Relaxed structures from a DFT study of B on Ga's site at the antiphase boundary on (110) in GaAs (F-43m); after sliding sideways from the ideal structure

They can include metastable forms, forms that only their symmetry keeps from distorting, and reference structures, such as a clean host or a free molecule. Many lattices were held, and may come from another functional. Learned potentials proposed many of the starting structures, and made any amorphous part.

A periodic cell with the fault and a point defect at one site (108 As, 1 B and 107 Ga atoms), relaxed in r2SCAN:
216
Lattice="0 11.3437 0 -12.0318 0 0 0 0 36.1827" pbc="T T T"
Ga -10.027 2.989 0.966
Ga -6.015 2.988 0.966
Ga -2.004 2.989 0.966
As -8.021 4.408 0.954
As -4.01 4.408 0.954
As 0 4.409 0.958
Ga -10.027 8.66 0.966
Ga -6.015 8.662 0.966
Ga -2.004 8.66 0.966
As -8.022 10.08 0.954
As -4.009 10.08 0.955
As 0 10.08 0.954
Ga -8.021 0.153 2.958
Ga -4.008 0.153 2.958
Ga 0.001 0.152 2.957
As -10.026 1.573 2.985
As -6.015 1.571 2.984
As -2.003 1.573 2.985
Ga -8.02 5.825 2.956
Ga -4.01 5.825 2.956
Ga 0.001 5.824 2.965
As -10.025 7.244 2.985
As -6.015 7.245 2.984
As -2.004 7.244 2.985
Ga -10.025 3.013 4.989
Ga -6.014 3.011 4.988
Ga -2.003 3.013 4.989
As -12.03 4.427 4.978
As -8.019 4.424 4.962
As -4.009 4.424 4.963
Ga -10.025 8.682 4.991
Ga -6.014 8.685 4.989
Ga -2.003 8.682 4.991
As -12.03 10.096 4.964
As -8.021 10.096 4.966
As -4.007 10.096 4.966
As -10.025 1.498 6.962
As -6.013 1.492 6.96
As -2.002 1.498 6.962
As -10.024 7.162 6.965
As -6.014 7.165 6.961
As -2.003 7.161 6.965
Ga -12.029 0.039 7.064
Ga -8.021 0.038 7.068
Ga -4.006 0.038 7.068
Ga -12.029 5.706 7.089
Ga -8.017 5.705 7.065
Ga -4.011 5.705 7.065
Ga -12.029 4.216 9
Ga -8.013 4.209 8.963
Ga -4.014 4.209 8.963
Ga -12.029 9.881 8.956
Ga -8.023 9.882 8.963
Ga -4.004 9.881 8.962
As -6.013 2.741 9.072
As -10.023 2.755 9.071
As -2.004 2.755 9.071
As -10.026 8.423 9.069
As -6.013 8.431 9.064
As -2 8.423 9.069
Ga -10.026 1.231 11.034
Ga -6.013 1.215 11.043
Ga -2 1.23 11.033
Ga -10.027 6.909 11.045
Ga -6.013 6.928 11.045
Ga -2 6.909 11.045
As -12.029 5.495 11.118
As -8.015 5.507 11.056
As -4.012 5.507 11.056
As -12.029 11.16 11.058
As -8.029 11.153 11.07
As -3.997 11.153 11.07
As -10.025 2.684 13.026
As -6.014 2.679 13.026
As -2.003 2.684 13.025
As -6.014 8.383 13.048
Ga -12.03 4.089 13.139
Ga -8.018 4.099 13.053
Ga -4.01 4.098 13.053
As -10.045 8.314 13.071
As -1.982 8.313 13.07
Ga -12.03 9.757 13.063
Ga -8.051 9.773 13.096
Ga -3.976 9.773 13.095
Ga -6.015 1.271 15.046
As -8.015 5.52 15.048
As -4.015 5.52 15.047
Ga -6.015 6.947 15.041
As -12.03 11.194 15.047
Ga -10.075 1.328 15.073
Ga -1.955 1.328 15.073
Ga -10.061 6.871 15.09
Ga -1.969 6.871 15.09
As -8.053 11.24 15.074
As -3.976 11.239 15.074
As 0.001 5.353 15.279
As -6.016 2.701 17.042
As -10.247 2.852 17.043
As -1.784 2.851 17.042
Ga -8.075 4.11 17.042
Ga -3.957 4.109 17.042
B 0 4.105 17.042
As -10.027 8.358 17.042
As -6.016 8.376 17.042
As -2.005 8.357 17.042
Ga -8.027 9.789 17.043
Ga -4.005 9.788 17.042
Ga 0 9.774 17.042
As -0.001 5.353 18.806
Ga -10.076 1.328 19.012
Ga -6.017 1.271 19.038
Ga -1.958 1.327 19.011
As -8.017 5.521 19.037
As -4.017 5.521 19.036
Ga -10.063 6.872 18.994
Ga -6.017 6.947 19.043
Ga -1.971 6.872 18.993
As -8.055 11.24 19.011
As -3.979 11.239 19.011
As -0.001 11.194 19.036
Ga -0.002 4.09 20.945
Ga -8.021 4.1 21.032
Ga -4.014 4.099 21.031
As -10.049 8.314 21.014
As -1.987 8.314 21.013
As -6.018 8.383 21.037
Ga -8.055 9.773 20.99
Ga -3.981 9.773 20.989
Ga -0.002 9.757 21.021
As -10.028 2.685 21.059
As -6.018 2.68 21.058
As -2.007 2.685 21.059
Ga -6.018 1.217 23.041
As -8.02 5.508 23.028
As -4.017 5.508 23.028
As -0.002 5.497 22.967
Ga -10.032 6.91 23.039
Ga -6.018 6.929 23.041
Ga -2.005 6.91 23.039
As -8.034 11.155 23.014
As -4.003 11.154 23.014
As -0.002 11.161 23.025
Ga -10.031 1.232 23.05
Ga -2.006 1.231 23.05
As -6.018 2.743 25.012
As -10.028 2.757 25.013
As -2.009 2.757 25.012
As -10.031 8.425 25.015
As -6.018 8.433 25.021
As -2.005 8.425 25.015
Ga -8.018 4.211 25.122
Ga -4.019 4.211 25.122
Ga -0.003 4.218 25.084
Ga -8.028 9.883 25.122
Ga -4.009 9.883 25.122
Ga -0.003 9.883 25.128
Ga -8.026 0.04 27.016
Ga -4.011 0.04 27.016
Ga -0.002 0.041 27.019
Ga -8.022 5.707 27.019
Ga -4.015 5.707 27.019
Ga -0.003 5.709 26.995
As -10.03 1.501 27.121
As -6.018 1.494 27.124
As -2.007 1.5 27.121
As -10.029 7.164 27.119
As -6.018 7.167 27.123
As -2.008 7.164 27.119
Ga -10.03 3.016 29.094
Ga -6.018 3.013 29.096
Ga -2.007 3.015 29.094
As -8.023 4.426 29.121
As -4.014 4.426 29.121
As -0.003 4.428 29.105
Ga -10.029 8.684 29.092
Ga -6.018 8.687 29.094
Ga -2.007 8.684 29.092
As -8.025 10.098 29.117
As -4.012 10.098 29.117
As -0.003 10.098 29.119
Ga -8.024 0.154 31.126
Ga -4.012 0.154 31.126
Ga -0.002 0.154 31.127
As -10.029 1.574 31.098
As -6.018 1.572 31.099
As -2.007 1.574 31.098
Ga -8.023 5.827 31.127
Ga -4.013 5.827 31.127
Ga -0.002 5.826 31.118
As -10.029 7.245 31.097
As -6.018 7.247 31.099
As -2.007 7.245 31.098
Ga -10.028 2.99 33.116
Ga -6.017 2.989 33.117
Ga -2.006 2.99 33.116
As -8.022 4.409 33.129
As -4.012 4.409 33.129
As -0.001 4.41 33.125
Ga -10.028 8.661 33.117
Ga -6.017 8.662 33.117
Ga -2.006 8.661 33.117
As -8.023 10.081 33.128
As -4.011 10.081 33.128
As -0.001 10.081 33.129
Ga -8.022 0.153 35.133
Ga -4.01 0.153 35.133
Ga 0 0.153 35.133
As -10.027 1.574 35.132
As -6.016 1.572 35.133
As -2.005 1.574 35.133
Ga -8.021 5.824 35.133
Ga -4.011 5.824 35.133
Ga 0 5.824 35.133
As -10.027 7.244 35.133
As -6.016 7.245 35.133
As -2.006 7.244 35.133
